Relaxed structures from a DFT study of interstitial H in amorphous InGaZnO4

They can include metastable forms and reference structures, such as a clean host or a free molecule. Learned potentials proposed many of the starting structures, and made any amorphous part.

A periodic cell (Ga24HIn24O96Zn24, charge +1), relaxed in r2SCAN:
169
Lattice="12.8387 0 0 0 12.8387 0 0 0 12.8387" pbc="T T T"
O 2.414 6.104 0.155
O 12.636 9.357 0.179
In 12.685 12.592 0.165
In 6.602 12.238 0.322
O 6.702 3.788 0.428
O 9.765 6.525 0.389
O 9.925 9.709 0.542
O 7.101 10.012 0.525
Zn 3.093 10.578 0.462
Zn 11.374 2.74 0.577
In 8.484 8.215 0.639
In 1.63 2.384 0.818
In 0.772 7.636 0.752
Ga 5.248 2.779 0.858
Zn 9.413 11.57 0.869
O 2.703 8.581 1.027
O 5.468 0.999 1.07
O 4.974 6.193 1.104
O 1.531 11.638 1.325
O 4.782 11.197 1.403
Zn 8.399 3.551 1.469
O 12.628 1.531 1.578
Ga 3.434 5.206 1.575
O 11.224 11.927 1.564
Zn 11.599 9.989 1.724
Zn 10.781 5.85 1.861
O 7.974 12.293 1.961
O 10.455 3.947 2.068
O 1.944 4.023 2.095
Zn 4.245 12.832 2.205
O 12.628 6.547 2.279
O 2.677 1.217 2.364
O 4.612 3.665 2.439
In 6.215 9.967 2.462
O 7.594 8.219 2.557
Zn 6.094 6.731 2.695
O 7.615 5.255 2.823
Ga 3.179 8.102 2.78
O 7.555 2.358 2.873
Ga 1.716 12.488 2.933
Zn 11.694 0.4 2.982
O 2.828 6.304 3.035
Ga 8.291 0.728 3.248
O 4.909 8.447 3.177
O 10.068 6.765 3.517
O 11.156 9.361 3.505
O 10.129 1.376 3.628
In 3.035 2.822 3.641
In 0.837 5.2 3.58
Ga 10.648 3.173 3.724
In 6.309 3.825 3.705
Zn 9.125 8.546 3.699
O 1.784 8.965 3.683
Zn 11.875 7.636 3.814
O 3.208 11.938 3.968
O 0.365 12.776 4.075
Ga 8.77 5.68 4.199
O 12.339 3.658 4.291
O 5.378 5.73 4.352
H 1.526 8.31 4.36
O 6.124 10.572 4.428
O 9.368 4.009 4.793
O 2.364 4.359 4.834
O 8.224 12.655 4.83
O 4.42 1.971 4.91
Zn 2.31 10.426 4.942
Ga 3.596 5.766 4.985
O 0.156 6.7 5.001
Zn 5.104 8.992 5.152
O 8.97 9.516 5.288
Zn 4.211 0.054 5.398
O 3.355 7.498 5.469
In 10.946 10.098 5.541
Zn 9.776 0.681 5.728
Ga 7.11 11.453 5.694
O 11.001 12.11 5.749
O 6.707 3.798 5.775
O 8.217 6.386 5.798
O 0.664 10.399 5.992
In 0.136 12.427 6.203
In 12.555 3.234 6.335
Ga 8.449 3.339 6.27
O 3.746 10.041 6.253
In 6.192 6.074 6.426
O 5.872 12.757 6.423
O 10.707 2.379 6.491
In 4.816 3.044 6.646
O 6.119 8.156 6.557
O 0.707 1.501 6.715
O 4.236 5.061 6.729
Zn 8.02 8.715 6.748
Ga 12.811 6.503 6.788
O 2.814 12.696 6.92
O 8.422 1.583 6.982
O 0.763 4.808 7.119
O 11.47 8.977 7.197
O 7.413 10.596 7.333
Zn 9.354 6.071 7.385
In 3.109 8.197 7.36
Ga 6.85 0.867 7.672
O 11.27 5.914 7.662
O 1.002 7.755 7.669
Ga 3.326 11.139 7.692
Ga 0.279 9.753 7.849
Ga 2.085 1.254 7.889
O 3.13 2.719 7.855
O 8.735 4.246 7.862
O 6.027 2.44 8.193
O 12.555 11.546 8.22
In 2.437 4.609 8.322
O 8.889 7.74 8.282
Zn 5.981 9.754 8.321
In 10.011 2.29 8.469
O 2.153 9.921 8.484
O 6.256 5.957 8.621
O 3.006 6.501 8.82
O 4.587 8.527 8.926
Zn 10.539 8.761 8.903
O 4.56 11.201 9.019
O 11.958 3.155 9.079
Ga 11.781 4.998 9.19
O 7.143 0.103 9.293
In 7.007 3.951 9.33
Ga 4.762 6.729 9.397
O 10.307 0.468 9.468
O 1.389 0.763 9.512
Ga 1.076 7.558 9.602
Ga 11.402 11.838 9.585
O 0.559 5.766 9.709
O 12.643 8.954 9.704
O 10.04 10.531 9.797
Zn 5.362 12.676 10.033
O 8.699 2.702 10.08
O 7.137 9.379 10.072
In 8.111 11.302 10.059
In 8.038 7.389 10.158
Zn 3.53 9.807 10.21
O 2.243 3.666 10.33
In 0.193 2.149 10.65
O 10.624 5.223 10.587
O 4.003 1.045 10.662
O 5.367 3.893 10.669
O 7.775 5.367 10.826
Ga 2.456 0.051 10.895
Ga 3.874 2.91 10.933
O 10.046 8.053 10.855
O 2.052 8.201 11.063
O 4.57 6.521 11.189
Zn 0.752 9.935 11.258
O 6.107 11.428 11.343
O 12.149 11.38 11.279
In 9.504 1.218 11.366
Zn 9.198 4.17 11.384
O 2.437 11.118 11.369
In 1.221 5.1 11.618
Zn 10.87 9.763 11.645
Ga 10.85 6.651 11.731
Ga 6.21 9.482 11.769
O 11.537 1.26 11.856
O 4.405 9.236 11.954
O 8.608 12.324 12.01
O 1.441 0.95 12.13
O 7.031 7.637 12.079
In 6.09 5.487 12.192
O 12.585 6.513 12.205
Ga 3.494 7.606 12.257
O 0.215 3.474 12.37
O 9.471 2.855 12.768
O 3.616 3.132 12.804

A periodic cell (Ga24HIn24O96Zn24, charge +1), relaxed in HSE06:
169
Lattice="12.8387 0 0 0 12.8387 0 0 0 12.8387" pbc="T T T"
O 2.426 6.104 0.126
O 12.636 9.34 0.187
In 12.687 12.601 0.173
O 6.696 3.789 0.429
O 9.789 6.569 0.397
In 6.593 12.242 0.35
O 9.914 9.729 0.543
O 7.089 10.026 0.541
Zn 3.079 10.584 0.466
Zn 11.381 2.752 0.575
In 8.489 8.235 0.644
In 0.774 7.625 0.748
In 1.633 2.386 0.815
Ga 5.249 2.774 0.859
Zn 9.418 11.595 0.866
O 2.695 8.571 1.011
O 5.466 0.997 1.086
O 4.984 6.166 1.089
O 1.523 11.658 1.337
O 4.771 11.195 1.411
Zn 8.397 3.534 1.458
O 12.635 1.538 1.575
Ga 3.433 5.21 1.559
O 11.234 11.93 1.559
Zn 11.592 9.992 1.729
Zn 10.772 5.85 1.87
O 7.985 12.326 1.949
O 10.455 3.943 2.074
O 1.953 4.027 2.077
Zn 4.238 12.83 2.221
O 12.637 6.544 2.276
O 2.667 1.233 2.37
O 4.621 3.655 2.439
O 7.595 8.218 2.542
In 6.192 9.946 2.454
Zn 6.096 6.716 2.687
O 7.621 5.252 2.846
Ga 3.18 8.095 2.758
O 7.559 2.362 2.878
Ga 1.705 12.513 2.941
Zn 11.696 0.405 2.974
O 2.825 6.304 3.012
O 4.906 8.432 3.164
Ga 8.292 0.734 3.255
O 10.071 6.743 3.535
O 11.169 9.347 3.52
O 10.129 1.375 3.634
In 3.046 2.835 3.627
In 0.835 5.191 3.562
Ga 10.646 3.169 3.727
In 6.312 3.827 3.694
Zn 9.124 8.514 3.696
O 1.814 8.959 3.694
Zn 11.884 7.618 3.825
O 3.198 11.964 3.971
O 0.354 12.779 4.082
Ga 8.78 5.655 4.219
O 12.341 3.648 4.281
O 5.365 5.714 4.339
H 1.605 8.303 4.381
O 6.119 10.564 4.403
O 9.375 3.985 4.812
O 2.351 4.361 4.803
O 8.218 12.65 4.825
O 4.389 1.984 4.922
Zn 2.321 10.437 4.944
Ga 3.589 5.759 4.976
O 0.14 6.648 5.008
Zn 5.104 8.985 5.148
O 8.974 9.462 5.29
Zn 4.188 0.08 5.423
O 3.323 7.479 5.472
In 10.907 10.093 5.538
Zn 9.777 0.677 5.726
Ga 7.077 11.462 5.675
O 6.695 3.782 5.755
O 8.214 6.339 5.814
O 10.99 12.09 5.756
O 0.698 10.434 6.018
In 0.109 12.425 6.207
In 12.582 3.201 6.301
Ga 8.423 3.344 6.277
O 3.749 10.029 6.259
In 6.18 6.044 6.405
O 5.88 12.78 6.409
O 10.752 2.348 6.516
O 6.109 8.103 6.517
In 4.812 3.039 6.648
O 0.73 1.479 6.706
O 4.222 5.037 6.698
Zn 7.982 8.7 6.746
Ga 12.827 6.463 6.794
O 8.434 1.59 6.976
O 2.851 12.696 6.965
O 0.751 4.763 7.143
O 11.468 9.028 7.202
O 7.369 10.571 7.284
Zn 9.353 6.071 7.408
In 3.105 8.183 7.355
Ga 6.863 0.869 7.664
O 11.277 5.923 7.677
O 0.995 7.74 7.663
Ga 3.323 11.116 7.698
Ga 0.277 9.776 7.848
Ga 2.089 1.25 7.9
O 3.131 2.716 7.856
O 8.738 4.235 7.864
O 6.044 2.447 8.171
O 12.554 11.566 8.236
In 2.445 4.6 8.316
O 8.874 7.742 8.305
Zn 5.975 9.787 8.354
In 10.018 2.3 8.465
O 2.151 9.9 8.48
O 6.215 5.893 8.577
O 3.017 6.485 8.794
O 4.595 8.511 8.899
Zn 10.524 8.794 8.895
O 4.547 11.186 9.035
O 11.936 3.163 9.133
Ga 11.785 5.004 9.199
O 7.13 0.069 9.268
In 7 3.955 9.323
Ga 4.769 6.718 9.371
O 10.328 0.498 9.487
O 1.386 0.792 9.527
Ga 1.062 7.57 9.587
Ga 11.396 11.85 9.596
O 0.556 5.782 9.716
O 12.646 8.97 9.699
O 10.023 10.561 9.81
Zn 5.356 12.665 10.04
O 8.696 2.707 10.069
O 7.146 9.409 10.092
In 8.109 11.329 10.122
In 8.07 7.427 10.196
Zn 3.515 9.787 10.207
O 2.277 3.699 10.325
O 10.622 5.259 10.586
O 3.994 1.044 10.66
In 0.171 2.14 10.663
O 5.388 3.87 10.684
O 7.759 5.397 10.808
Ga 2.447 0.06 10.902
Ga 3.879 2.91 10.936
O 10.066 8.072 10.863
O 2.065 8.204 11.031
O 4.598 6.533 11.168
Zn 9.194 4.192 11.348
Zn 0.747 9.942 11.257
O 12.146 11.39 11.291
In 9.513 1.249 11.366
O 2.43 11.127 11.371
O 6.122 11.448 11.37
In 1.23 5.098 11.603
Ga 10.867 6.669 11.739
Zn 10.873 9.778 11.653
Ga 6.21 9.493 11.782
O 11.534 1.261 11.876
O 4.41 9.23 11.944
O 8.609 12.369 12.015
O 1.433 0.952 12.137
O 7.053 7.662 12.085
In 6.085 5.471 12.174
O 12.599 6.504 12.208
Ga 3.493 7.603 12.224
O 0.236 3.474 12.356
O 9.482 2.887 12.746
O 3.621 3.116 12.804

A periodic cell (Ga24HIn24O96Zn24, charge +1), relaxed in r2SCAN:
169
Lattice="12.8387 0 0 0 12.8387 0 0 0 12.8387" pbc="T T T"
O 2.46 6.111 0.106
O 12.627 9.382 0.156
In 12.656 12.633 0.185
O 6.678 3.757 0.392
O 9.833 6.545 0.439
In 6.561 12.245 0.393
O 7.112 10.018 0.545
Zn 3.04 10.596 0.517
Zn 11.384 2.827 0.607
O 9.928 9.709 0.572
In 0.823 7.68 0.697
In 8.504 8.193 0.688
In 1.619 2.396 0.843
Ga 5.222 2.769 0.863
O 2.761 8.585 0.947
Zn 9.393 11.552 0.929
O 5.417 0.992 1.128
O 4.987 6.176 1.063
O 1.49 11.664 1.324
O 4.765 11.178 1.411
Zn 8.387 3.63 1.477
O 12.604 1.556 1.597
Ga 3.428 5.229 1.57
O 11.209 11.938 1.58
Zn 11.62 10.004 1.741
Zn 10.895 5.981 1.97
O 7.948 12.265 2.007
O 10.53 4.021 2.07
O 1.928 4.054 2.088
O 12.748 6.673 2.289
Zn 4.217 12.798 2.273
O 2.636 1.215 2.39
O 4.589 3.661 2.437
In 6.217 9.918 2.464
O 7.616 8.196 2.595
Zn 6.092 6.719 2.666
O 7.554 2.345 2.832
O 7.608 5.205 2.787
Ga 3.09 8.151 2.789
Zn 11.684 0.408 2.994
O 2.847 6.32 3.032
Ga 1.687 12.469 2.953
O 4.869 8.417 3.123
Ga 8.284 0.731 3.257
O 1.68 9.068 3.486
O 11.313 9.348 3.536
O 10.115 1.37 3.64
In 3.002 2.834 3.641
In 0.789 5.214 3.589
O 10.095 6.708 3.565
Ga 10.656 3.173 3.69
In 6.302 3.778 3.683
Zn 9.303 8.438 3.703
Zn 12.799 8.136 3.811
O 3.182 11.907 3.964
O 0.335 12.748 4.097
Ga 8.781 5.646 4.161
O 12.348 3.61 4.293
O 5.388 5.686 4.318
O 6.06 10.54 4.417
O 9.344 3.959 4.753
O 2.337 4.377 4.825
O 8.176 12.661 4.843
O 4.372 1.935 4.902
Ga 3.591 5.772 4.924
Zn 2.22 10.275 4.875
O 0.111 6.657 5.014
Zn 4.983 8.98 5.074
O 8.984 9.488 5.227
Zn 4.145 0.02 5.393
O 3.435 7.507 5.455
In 10.95 10.073 5.532
Zn 9.752 0.646 5.745
Ga 7.046 11.441 5.657
O 6.712 3.703 5.76
O 8.211 6.317 5.783
O 10.978 12.086 5.809
O 0.619 10.354 6.021
O 3.681 10.028 6.222
In 0.126 12.398 6.216
In 12.515 3.214 6.336
Ga 8.494 3.285 6.258
In 6.226 5.865 6.356
O 6.162 8.019 6.381
O 5.81 12.718 6.429
O 10.644 2.395 6.515
In 4.779 2.982 6.641
O 0.65 1.48 6.748
O 4.217 5.01 6.676
Zn 8.081 8.723 6.727
Ga 12.756 6.48 6.78
O 2.763 12.676 6.941
O 8.403 1.538 7.008
O 0.709 4.784 7.147
H 5.683 8.187 7.236
O 11.409 9.007 7.249
O 7.342 10.508 7.242
In 3.005 8.177 7.323
Zn 9.32 6.049 7.39
Ga 6.818 0.834 7.654
O 11.229 5.923 7.698
O 0.933 7.743 7.689
Ga 3.303 11.111 7.672
O 3.089 2.706 7.849
Ga 2.041 1.244 7.907
O 8.711 4.21 7.856
Ga 0.228 9.747 7.883
O 5.988 2.393 8.2
In 2.425 4.615 8.293
O 8.835 7.731 8.284
O 12.564 11.554 8.26
In 9.978 2.263 8.504
O 6.24 5.87 8.52
O 2.162 9.883 8.503
Zn 6.026 10.051 8.545
O 4.794 8.458 8.586
O 3.022 6.513 8.777
Zn 10.492 8.766 8.931
O 11.919 3.141 9.101
O 4.487 11.203 9.07
Ga 11.771 4.989 9.2
O 7.084 12.825 9.236
In 6.987 3.927 9.309
Ga 4.794 6.718 9.304
O 10.234 0.441 9.524
O 1.362 0.769 9.537
Ga 1.021 7.561 9.628
Ga 11.395 11.852 9.612
O 0.562 5.758 9.698
O 12.633 8.983 9.737
O 10.047 10.532 9.854
O 8.66 2.697 10.109
O 7.182 9.45 10.114
Zn 5.347 12.698 10.085
In 8.056 7.422 10.197
Zn 3.432 9.829 10.224
In 8.179 11.387 10.214
O 2.231 3.67 10.313
O 5.341 3.898 10.642
O 10.636 5.218 10.619
O 3.979 1.049 10.671
In 0.191 2.18 10.668
O 7.75 5.384 10.791
Ga 2.429 0.068 10.921
Ga 3.853 2.915 10.93
O 10.059 8.042 10.859
O 2.09 8.22 11.01
O 4.635 6.572 11.106
Zn 0.731 9.985 11.27
O 12.141 11.427 11.302
In 9.508 1.278 11.441
Zn 9.17 4.203 11.382
O 2.409 11.141 11.409
O 6.13 11.471 11.383
In 1.237 5.105 11.611
Zn 10.888 9.755 11.681
Ga 10.871 6.648 11.759
O 4.437 9.236 11.827
Ga 6.235 9.499 11.795
O 11.531 1.312 11.877
O 1.423 0.979 12.146
O 12.633 6.573 12.143
O 7.061 7.656 12.096
O 8.609 12.389 12.096
In 6.07 5.462 12.16
Ga 3.538 7.612 12.21
O 0.218 3.506 12.385
O 9.468 2.93 12.797
O 3.6 3.126 12.796

A periodic cell (Ga24HIn24O96Zn24, charge +1), relaxed in HSE06:
169
Lattice="12.8387 0 0 0 12.8387 0 0 0 12.8387" pbc="T T T"
O 2.469 6.108 0.083
O 12.627 9.367 0.165
In 12.655 12.641 0.191
O 6.67 3.753 0.392
O 9.854 6.591 0.447
In 6.551 12.243 0.41
Zn 3.014 10.6 0.54
Zn 11.384 2.832 0.606
O 9.914 9.73 0.573
O 7.094 10.031 0.56
In 0.822 7.67 0.697
In 8.507 8.213 0.692
In 1.618 2.398 0.843
Ga 5.221 2.76 0.866
O 2.75 8.573 0.938
Zn 9.396 11.583 0.913
O 5.417 0.986 1.138
O 4.998 6.145 1.051
O 1.479 11.685 1.342
O 4.751 11.176 1.42
Zn 8.381 3.611 1.467
O 12.61 1.563 1.594
Ga 3.426 5.235 1.557
O 11.215 11.942 1.574
Zn 11.608 10.009 1.746
Zn 10.887 5.979 1.979
O 7.958 12.302 1.987
O 10.527 4.014 2.079
O 1.939 4.056 2.074
O 12.759 6.664 2.288
Zn 4.21 12.8 2.283
O 2.627 1.231 2.396
O 4.599 3.648 2.44
In 6.194 9.902 2.457
O 7.614 8.196 2.58
Zn 6.096 6.706 2.655
O 7.555 2.347 2.842
O 7.616 5.197 2.803
Ga 3.088 8.145 2.779
Zn 11.685 0.413 2.985
O 2.851 6.319 3.017
Ga 1.678 12.497 2.966
O 4.863 8.41 3.114
Ga 8.286 0.735 3.26
O 1.695 9.062 3.495
O 11.327 9.34 3.549
O 10.117 1.371 3.643
In 3.015 2.845 3.631
In 0.792 5.209 3.579
O 10.086 6.689 3.578
Ga 10.655 3.171 3.697
In 6.306 3.784 3.672
Zn 9.292 8.415 3.707
Zn 12.816 8.125 3.821
O 3.171 11.933 3.971
O 0.323 12.757 4.106
Ga 8.787 5.62 4.178
O 12.349 3.613 4.289
O 5.385 5.68 4.307
O 6.071 10.524 4.4
O 9.352 3.938 4.777
O 2.333 4.382 4.797
O 8.178 12.652 4.835
O 4.338 1.949 4.924
Ga 3.591 5.771 4.915
Zn 2.224 10.285 4.878
O 0.117 6.632 5.016
Zn 4.988 8.97 5.074
O 8.998 9.449 5.239
Zn 4.125 0.043 5.42
O 3.435 7.497 5.458
In 10.935 10.065 5.529
Ga 7.03 11.445 5.644
Zn 9.758 0.645 5.739
O 6.694 3.697 5.74
O 8.204 6.276 5.795
O 10.968 12.065 5.817
O 0.643 10.388 6.042
O 3.684 10.017 6.225
In 0.097 12.402 6.222
In 12.543 3.184 6.309
Ga 8.456 3.292 6.262
In 6.213 5.852 6.339
O 6.164 7.993 6.37
O 5.826 12.736 6.411
O 10.697 2.357 6.536
In 4.768 2.99 6.646
O 4.21 5 6.648
O 0.683 1.462 6.736
Zn 8.066 8.72 6.735
Ga 12.771 6.451 6.78
O 8.413 1.548 6.997
O 2.811 12.679 6.992
O 0.701 4.75 7.16
H 5.682 8.156 7.221
O 7.312 10.496 7.216
In 3.008 8.162 7.32
O 11.416 9.044 7.252
Zn 9.321 6.048 7.404
Ga 6.829 0.838 7.645
O 11.239 5.929 7.703
O 0.938 7.728 7.68
Ga 3.306 11.087 7.677
Ga 2.052 1.242 7.92
O 3.087 2.712 7.858
O 8.715 4.199 7.854
Ga 0.232 9.768 7.884
O 6.004 2.402 8.174
In 2.415 4.607 8.304
O 8.83 7.73 8.306
O 12.565 11.57 8.276
In 9.988 2.277 8.494
O 6.209 5.812 8.487
O 4.81 8.421 8.548
O 2.164 9.862 8.498
Zn 6.025 10.029 8.547
O 3.03 6.494 8.76
Zn 10.488 8.794 8.926
O 4.484 11.174 9.08
O 11.902 3.156 9.151
Ga 11.772 5 9.207
O 7.073 12.808 9.218
In 6.984 3.925 9.304
Ga 4.799 6.697 9.285
O 10.261 0.476 9.531
O 1.357 0.799 9.552
Ga 1.02 7.571 9.611
Ga 11.387 11.864 9.62
O 0.559 5.772 9.705
O 12.642 8.993 9.728
O 10.028 10.561 9.856
O 8.664 2.705 10.094
O 7.186 9.467 10.124
Zn 5.338 12.678 10.083
In 8.083 7.449 10.228
Zn 3.414 9.84 10.242
In 8.163 11.403 10.233
O 2.256 3.697 10.317
O 5.357 3.875 10.65
O 10.628 5.26 10.613
O 3.97 1.045 10.664
In 0.166 2.173 10.683
O 7.733 5.407 10.78
Ga 2.416 0.08 10.93
Ga 3.856 2.911 10.933
O 10.076 8.064 10.865
O 2.097 8.217 10.989
O 4.657 6.576 11.09
Zn 9.17 4.221 11.349
Zn 0.715 9.987 11.274
O 12.129 11.433 11.313
In 9.512 1.3 11.431
O 2.393 11.152 11.416
O 6.139 11.484 11.402
In 1.24 5.105 11.603
Zn 10.877 9.777 11.688
Ga 10.884 6.67 11.766
O 4.444 9.225 11.821
Ga 6.236 9.507 11.801
O 11.524 1.311 11.895
In 6.06 5.438 12.143
O 7.085 7.683 12.099
O 8.609 12.421 12.08
O 1.412 0.982 12.155
O 12.641 6.56 12.155
Ga 3.533 7.609 12.181
O 0.233 3.505 12.374
O 9.473 2.953 12.774
O 3.605 3.105 12.795

A periodic cell (Ga24HIn24O96Zn24, charge +1), relaxed in r2SCAN:
169
Lattice="12.8387 0 0 0 12.8387 0 0 0 12.8387" pbc="T T T"
O 3.614 3.113 0
O 2.415 6.118 0.153
O 12.638 9.432 0.151
In 12.649 12.608 0.195
In 6.562 12.223 0.33
O 6.67 3.773 0.407
O 9.839 6.567 0.464
O 9.928 9.704 0.528
O 7.097 9.988 0.523
Zn 3.093 10.592 0.468
Zn 11.334 2.757 0.626
In 0.802 7.728 0.716
In 8.482 8.209 0.661
In 1.61 2.375 0.869
Ga 5.242 2.762 0.904
O 2.741 8.598 0.945
Zn 9.379 11.555 0.862
O 5.437 0.981 1.109
O 4.977 6.199 1.059
O 1.53 11.674 1.301
O 4.788 11.186 1.4
Zn 8.385 3.619 1.477
O 12.606 1.523 1.608
Ga 3.436 5.229 1.571
O 11.183 11.931 1.572
Zn 11.581 9.999 1.726
Zn 10.894 5.969 1.98
O 7.939 12.262 1.972
O 10.511 4.014 2.057
O 1.935 4.06 2.103
O 12.756 6.662 2.283
Zn 4.236 12.8 2.263
O 2.656 1.224 2.402
O 4.603 3.682 2.469
In 6.25 9.968 2.488
Zn 6.123 6.785 2.63
O 7.64 8.223 2.596
O 7.535 2.354 2.836
O 7.662 5.221 2.755
Ga 3.119 8.217 2.772
Ga 1.711 12.46 2.943
Zn 11.677 0.373 3.005
O 2.868 6.371 3.009
O 4.882 8.48 3.149
Ga 8.271 0.731 3.228
O 1.687 9.075 3.493
O 11.326 9.342 3.521
O 10.114 1.373 3.608
In 0.807 5.24 3.615
O 10.138 6.714 3.581
In 3.005 2.848 3.66
Ga 10.654 3.167 3.676
In 6.334 3.85 3.684
Zn 9.323 8.441 3.718
Zn 12.811 8.144 3.818
O 3.205 11.905 3.959
Ga 8.819 5.643 4.144
O 0.355 12.745 4.082
O 12.36 3.624 4.254
O 5.467 5.801 4.267
O 6.094 10.587 4.449
O 9.368 3.959 4.77
O 2.406 4.449 4.821
Ga 3.646 5.866 4.772
O 8.19 12.684 4.827
Zn 2.239 10.273 4.886
O 4.321 1.944 4.954
O 0.136 6.69 5.056
Zn 5.062 8.998 5.157
O 9.041 9.508 5.239
Zn 4.166 0.014 5.394
O 3.475 7.515 5.496
In 11.011 10.07 5.531
Zn 9.758 0.657 5.723
O 6.695 3.746 5.746
Ga 7.076 11.488 5.699
O 8.271 6.35 5.755
O 10.992 12.093 5.758
O 0.605 10.371 5.999
Ga 8.438 3.313 6.247
O 3.666 10.024 6.241
In 0.127 12.424 6.202
In 12.528 3.194 6.281
In 6.289 6.155 6.347
O 5.835 12.779 6.431
O 10.699 2.337 6.501
O 4.432 5.061 6.506
O 6.175 8.225 6.562
O 0.716 1.496 6.707
In 4.802 2.988 6.657
Zn 8.076 8.799 6.719
Ga 12.752 6.529 6.826
O 8.409 1.57 7
O 2.812 12.705 6.954
O 0.641 4.781 7.133
O 11.492 8.947 7.23
H 3.929 5.487 7.29
O 7.411 10.632 7.333
Zn 9.345 6.073 7.374
In 3.006 8.166 7.365
Ga 6.837 0.856 7.684
Ga 3.296 11.121 7.68
O 8.753 4.228 7.838
O 11.239 6.017 7.805
O 0.987 7.668 7.844
Ga 2.084 1.27 7.899
O 3.071 2.797 7.866
Ga 0.247 9.785 7.886
O 6.005 2.431 8.204
O 12.524 11.569 8.231
O 8.854 7.751 8.256
Zn 5.956 9.666 8.267
O 3.28 6.123 8.401
In 9.992 2.284 8.472
O 2.096 9.934 8.479
In 2.073 4.481 8.578
O 6.307 5.938 8.558
O 4.498 8.432 8.883
Zn 10.476 8.769 8.89
O 4.556 11.123 8.991
O 11.955 3.149 9.119
Ga 11.729 4.977 9.239
O 7.104 0.104 9.31
In 7.009 3.945 9.311
Ga 4.788 6.651 9.346
O 10.272 0.482 9.491
O 1.372 0.79 9.52
Ga 11.36 11.855 9.589
O 0.589 5.704 9.75
Ga 0.825 7.581 9.777
O 12.543 9.039 9.787
O 10.004 10.536 9.799
O 7.095 9.353 10.036
Zn 5.318 12.611 10.019
O 8.688 2.715 10.089
In 8.018 7.383 10.142
In 8.067 11.291 10.052
Zn 3.499 9.755 10.183
O 2.164 3.576 10.487
O 5.338 3.89 10.636
O 3.992 1.024 10.662
In 0.153 2.136 10.71
O 10.67 5.181 10.705
O 7.766 5.358 10.812
O 10.012 8.032 10.841
Ga 2.426 0.066 10.905
Ga 3.881 2.88 10.981
O 2.086 8.182 10.98
O 4.524 6.469 11.126
Zn 0.746 10.05 11.279
O 6.099 11.404 11.341
O 12.117 11.44 11.278
In 9.461 1.223 11.392
Zn 9.17 4.165 11.419
O 2.442 11.126 11.359
Zn 10.867 9.764 11.624
In 1.157 5.087 11.741
Ga 10.834 6.675 11.772
Ga 6.213 9.461 11.763
O 11.489 1.277 11.9
O 4.416 9.208 11.888
O 12.639 6.703 12.044
O 8.573 12.32 12.014
O 1.412 0.965 12.144
O 7.034 7.617 12.078
In 6.064 5.463 12.165
Ga 3.512 7.593 12.224
O 0.152 3.479 12.451
O 9.425 2.853 12.804
